Relaxed structures: YPdSn

One point defect at a time was put into YPdSn: Pd-on-Y antisite; Sn-on-Pd antisite (next to 3 Sn and 6 Y); Sn vacancy. The perfect cell has 27 atoms. Its lattice was held, and the atoms relaxed.

YPdSn (P31m), relaxed in PBEsol (our DFT code):
{"group": "P31m", "cell": {"a": 7.464, "c": 3.939}, "sites": [["Pd", "1a", 0, 0, 0.0004], ["Pd", "2b", "1/3", "2/3", 0.4996], ["Sn", "3c", 0, 0.2584, 0.5003], ["Y", "3c", 0, 0.5934, 0.9999]]}

YPdSn (P31m), relaxed in GAM (VASP) (doubtful: it relaxed to a cell whose proportions differ from the given one's by over 8%):
{"group": "P31m", "cell": {"a": 7.876, "c": 3.747}, "sites": [["Pd", "1a", 0, 0, 0], ["Pd", "2b", "1/3", "2/3", 0.4999], ["Sn", "3c", 0, 0.2656, 0.5], ["Y", "3c", 0, 0.6029, 0]]}

YPdSn (P31m), relaxed in r2SCAN+SOC (our DFT code):
{"group": "P31m", "cell": {"a": 7.513, "c": 3.997}, "sites": [["Pd", "1a", 0, 0, 0.0004], ["Pd", "2b", "1/3", "2/3", 0.4996], ["Sn", "3c", 0, 0.2577, 0.5003], ["Y", "3c", 0, 0.5935, 0.9999]]}

A neutral Pd-on-Y antisite in YPdSn (P31m), 27-atom cell, relaxed in r2SCAN (our DFT code):
27
Lattice="-7.5133 0 -3.999 3.7566 6.5067 -3.999 3.7566 -6.5067 -3.999" pbc="T T T"
Y -1.485 -2.634 -8
Pd 0.034 0 -8.011
Y 3.078 0 -8.002
Pd 7.414 0 -8.01
Y -1.485 2.634 -8
Sn -2.704 -4.871 -6.059
Sn -2.704 4.871 -6.059
Pd 0.016 -4.324 -6.012
Pd -3.706 -2.218 -6.024
Pd 3.775 -2.184 -5.97
Sn 0.976 -1.667 -6
Sn 5.579 0 -5.977
Sn 0.976 1.667 -6
Pd -3.706 2.218 -6.024
Pd 3.775 2.184 -5.97
Pd 0.016 4.324 -6.012
Sn -2.083 0 -5.798
Y 2.213 -3.869 -4.01
Y -1.514 -2.658 -3.991
Pd -4.774 0 -4.048
Pd 0.016 0 -3.965
Y 3.082 0 -3.969
Y -1.514 2.658 -3.991
Y 2.213 3.869 -4.01
Sn -2.105 0 -2.179
Sn 1.065 -1.632 -1.935
Sn 1.065 1.632 -1.935

A neutral Pd-on-Y antisite in YPdSn (P31m), 27-atom cell, relaxed in PBEsol (our DFT code):
27
Lattice="-7.4636 0 -3.9394 3.7318 6.4637 -3.9394 3.7318 -6.4637 -3.9394" pbc="T T T"
Y -1.474 -2.606 -7.88
Pd 0.036 0 -7.895
Y 3.061 0 -7.898
Pd 7.36 0 -7.902
Y -1.474 2.606 -7.88
Sn -2.691 -4.834 -5.986
Sn -2.691 4.834 -5.986
Pd 0.013 -4.293 -5.945
Pd -3.686 -2.203 -5.918
Pd 3.748 -2.165 -5.872
Sn 0.975 -1.656 -5.908
Sn 5.531 0 -5.889
Sn 0.975 1.656 -5.908
Pd -3.686 2.203 -5.918
Pd 3.748 2.165 -5.872
Pd 0.013 4.293 -5.945
Sn -2.075 0 -5.685
Pd -4.712 0 -3.989
Y 2.187 -3.841 -3.949
Y -1.495 -2.656 -3.932
Pd 0.029 0 -3.898
Y 3.069 0 -3.892
Y -1.495 2.656 -3.932
Y 2.187 3.841 -3.949
Sn -2.098 0 -2.166
Sn 1.055 -1.634 -1.896
Sn 1.055 1.634 -1.896

A neutral Pd-on-Y antisite in YPdSn (P31m), 27-atom cell, relaxed in GAM (VASP) (doubtful: it relaxed to a cell whose proportions differ from the given one's by over 8%):
27
Lattice="-7.8763 0 -3.7469 3.9381 6.8211 -3.7469 3.9381 -6.8211 -3.7469" pbc="T T T"
Y 3.135 0 -7.555
Y -1.538 -2.596 -7.471
Pd 0.03 0 -7.505
Y -1.538 2.596 -7.471
Sn -2.89 -5.098 -5.796
Pd -0.015 -4.51 -5.79
Pd -0.015 4.51 -5.79
Sn -2.89 5.098 -5.796
Sn 5.841 0 -5.685
Pd -3.878 -2.314 -5.5
Pd 3.948 -2.226 -5.544
Sn 1.047 -1.714 -5.538
Sn 1.047 1.714 -5.538
Pd 3.948 2.226 -5.544
Pd -3.878 2.314 -5.5
Sn -2.098 0 -5.378
Y 2.32 -4.118 -3.784
Pd -5.003 0 -3.787
Y 2.32 4.118 -3.784
Y -1.496 -2.841 -3.727
Y -1.496 2.841 -3.727
Y 3.22 0 -3.601
Pd 0.036 0 -3.483
Sn -2.361 0 -2.138
Sn 1.177 -1.875 -1.771
Sn 1.177 1.875 -1.771
Pd -0.148 0 -0.293

A neutral Pd-on-Y antisite in YPdSn (P31m), 27-atom cell, relaxed in r2SCAN+SOC (our DFT code):
27
Lattice="-7.5128 0 -3.9968 3.7564 6.5062 -3.9968 3.7564 -6.5062 -3.9968" pbc="T T T"
Y -1.486 -2.635 -7.995
Pd 0.031 0 -8.007
Y 3.076 0 -7.998
Pd 7.413 0 -8.007
Y -1.486 2.635 -7.995
Sn -2.704 -4.869 -6.053
Sn -2.704 4.869 -6.053
Pd 0.017 -4.324 -6.007
Pd -3.706 -2.214 -6.021
Pd 3.775 -2.184 -5.967
Sn 0.976 -1.669 -5.997
Sn 5.578 0 -5.974
Sn 0.976 1.669 -5.997
Pd -3.706 2.214 -6.021
Pd 3.775 2.184 -5.967
Pd 0.017 4.324 -6.007
Sn -2.074 0 -5.807
Y 2.214 -3.868 -4.007
Y -1.514 -2.655 -3.99
Pd -4.78 0 -4.035
Pd 0.015 0 -3.964
Y 3.081 0 -3.969
Y -1.514 2.655 -3.99
Y 2.214 3.868 -4.007
Sn -2.103 0 -2.174
Sn 1.066 -1.632 -1.936
Sn 1.066 1.632 -1.936

A neutral Sn-on-Pd antisite (next to 3 Sn and 6 Y) in YPdSn (P31m), 27-atom cell, relaxed in r2SCAN (our DFT code):
{"group": "R3", "cell": {"a": 13.013, "c": 11.997}, "sites": [["Pd", "3a", 0, 0, 0.1662], ["Pd", "3a", 0, 0, 0.4995], ["Pd", "9b", 0.0014, 0.6678, 0.9995], ["Pd", "9b", 0.0023, 0.3354, 0.5005], ["Sn", "3a", 0, 0, 0.8363], ["Sn", "9b", 0.1647, 0.7557, 0.4985], ["Sn", "9b", 0.1726, 0.7544, 0.8335], ["Sn", "9b", 0.1751, 0.7529, 0.1667], ["Y", "9b", 0.0635, 0.1968, 0.3306], ["Y", "9b", 0.0651, 0.203, 0.6616], ["Y", "9b", 0.0659, 0.2052, 0.0084]]}

A neutral Sn-on-Pd antisite (next to 3 Sn and 6 Y) in YPdSn (P31m), 27-atom cell, relaxed in PBEsol (our DFT code):
{"group": "R3", "cell": {"a": 12.927, "c": 11.818}, "sites": [["Pd", "3a", 0, 0, 0.1642], ["Pd", "3a", 0, 0, 0.5014], ["Pd", "9b", 0, 0.3318, 0.8339], ["Pd", "9b", 0.0017, 0.6679, 0.9995], ["Sn", "3a", 0, 0, 0.8363], ["Sn", "9b", 0.1657, 0.7564, 0.4983], ["Sn", "9b", 0.1731, 0.7542, 0.8332], ["Sn", "9b", 0.1752, 0.7532, 0.1671], ["Y", "9b", 0.063, 0.1959, 0.3309], ["Y", "9b", 0.0654, 0.2031, 0.662], ["Y", "9b", 0.066, 0.2055, 0.0077]]}

A neutral Sn-on-Pd antisite (next to 3 Sn and 6 Y) in YPdSn (P31m), 27-atom cell, relaxed in GAM (VASP) (doubtful: it relaxed to a cell whose proportions differ from the given one's by over 8%):
{"group": "R3", "cell": {"a": 13.642, "c": 11.241}, "sites": [["Pd", "3a", 0, 0, 0.1422], ["Pd", "3a", 0, 0, 0.5168], ["Pd", "9b", 0.0022, 0.3341, 0.1677], ["Pd", "9b", 0.0058, 0.6699, 0.9988], ["Sn", "3a", 0, 0, 0.8421], ["Sn", "9b", 0.1708, 0.7587, 0.4977], ["Sn", "9b", 0.1783, 0.7537, 0.1723], ["Sn", "9b", 0.1795, 0.7539, 0.8277], ["Y", "9b", 0.0655, 0.1926, 0.3325], ["Y", "9b", 0.072, 0.2065, 0.6674], ["Y", "9b", 0.074, 0.2144, 0.0022]]}

A neutral Sn-on-Pd antisite (next to 3 Sn and 6 Y) in YPdSn (P31m), 27-atom cell, relaxed in r2SCAN+SOC (our DFT code):
{"group": "R3", "cell": {"a": 13.012, "c": 11.99}, "sites": [["Pd", "3a", 0, 0, 0.1661], ["Pd", "3a", 0, 0, 0.4996], ["Pd", "9b", 0.0014, 0.6678, 0.9995], ["Pd", "9b", 0.0023, 0.3354, 0.5005], ["Sn", "3a", 0, 0, 0.8363], ["Sn", "9b", 0.1647, 0.7557, 0.4984], ["Sn", "9b", 0.1727, 0.7544, 0.8335], ["Sn", "9b", 0.1752, 0.753, 0.1667], ["Y", "9b", 0.0635, 0.1968, 0.3306], ["Y", "9b", 0.0652, 0.203, 0.6617], ["Y", "9b", 0.0659, 0.2053, 0.0084]]}

A neutral Sn vacancy in YPdSn (P31m), 27-atom cell, relaxed in r2SCAN (our DFT code):
26
Lattice="-7.5133 0 -3.999 3.7566 6.5067 -3.999 3.7566 -6.5067 -3.999" pbc="T T T"
Y 3.075 0 -8.074
Y -1.558 -2.636 -7.992
Pd -0.065 0 -7.993
Y -1.558 2.636 -7.992
Pd 3.759 -2.183 -6.053
Sn 5.562 0 -6.093
Pd 3.759 2.183 -6.053
Sn -2.83 -4.824 -5.963
Pd -0.094 -4.246 -5.98
Pd -3.767 -2.182 -5.962
Sn 0.996 -1.665 -6.041
Sn 0.996 1.665 -6.041
Pd -3.767 2.182 -5.962
Pd -0.094 4.246 -5.98
Sn -2.83 4.824 -5.963
Sn -1.957 0 -5.913
Y 2.238 -3.863 -4.032
Y -1.506 -2.572 -3.961
Pd -7.429 0 -4.015
Pd 0.115 0 -3.995
Y 3.106 0 -3.994
Y -1.506 2.572 -3.961
Y 2.238 3.863 -4.032
Y -4.423 0 -3.93
Sn 0.981 -1.667 -1.995
Sn 0.981 1.667 -1.995

A neutral Sn vacancy in YPdSn (P31m), 27-atom cell, relaxed in PBEsol (our DFT code):
26
Lattice="-7.4636 0 -3.9394 3.7318 6.4637 -3.9394 3.7318 -6.4637 -3.9394" pbc="T T T"
Y 3.066 0 -7.955
Y -1.545 -2.617 -7.874
Pd -0.059 0 -7.877
Y -1.545 2.617 -7.874
Pd 3.736 -2.166 -5.959
Sn 5.525 0 -5.997
Pd 3.736 2.166 -5.959
Sn -2.806 -4.791 -5.883
Pd -0.089 -4.216 -5.89
Pd -3.737 -2.166 -5.876
Sn 0.989 -1.65 -5.942
Sn 0.989 1.65 -5.942
Pd -3.737 2.166 -5.876
Pd -0.089 4.216 -5.89
Sn -2.806 4.791 -5.883
Sn -1.942 0 -5.831
Y 2.218 -3.843 -3.977
Pd -7.405 0 -3.972
Y 2.218 3.843 -3.977
Y -1.505 -2.558 -3.896
Y -4.384 0 -3.871
Pd 0.084 0 -3.915
Y 3.085 0 -3.935
Y -1.505 2.558 -3.896
Sn 0.985 -1.667 -1.965
Sn 0.985 1.667 -1.965

A neutral Sn vacancy in YPdSn (P31m), 27-atom cell, relaxed in r2SCAN+SOC (our DFT code):
26
Lattice="-7.5128 0 -3.9968 3.7564 6.5062 -3.9968 3.7564 -6.5062 -3.9968" pbc="T T T"
Y 3.074 0 -8.068
Y -1.558 -2.636 -7.988
Pd -0.065 0 -7.988
Y -1.558 2.636 -7.988
Pd 3.759 -2.183 -6.05
Sn 5.562 0 -6.09
Pd 3.759 2.183 -6.05
Sn -2.83 -4.823 -5.959
Pd -0.095 -4.245 -5.976
Pd -3.767 -2.183 -5.958
Sn 0.997 -1.666 -6.037
Sn 0.997 1.666 -6.037
Pd -3.767 2.183 -5.958
Pd -0.095 4.245 -5.976
Sn -2.83 4.823 -5.959
Sn -1.958 0 -5.909
Y 2.238 -3.863 -4.03
Y -1.506 -2.57 -3.958
Pd -7.428 0 -4.012
Pd 0.118 0 -3.994
Y 3.106 0 -3.992
Y -1.506 2.57 -3.958
Y 2.238 3.863 -4.03
Y -4.425 0 -3.929
Sn 0.981 -1.667 -1.994
Sn 0.981 1.667 -1.994
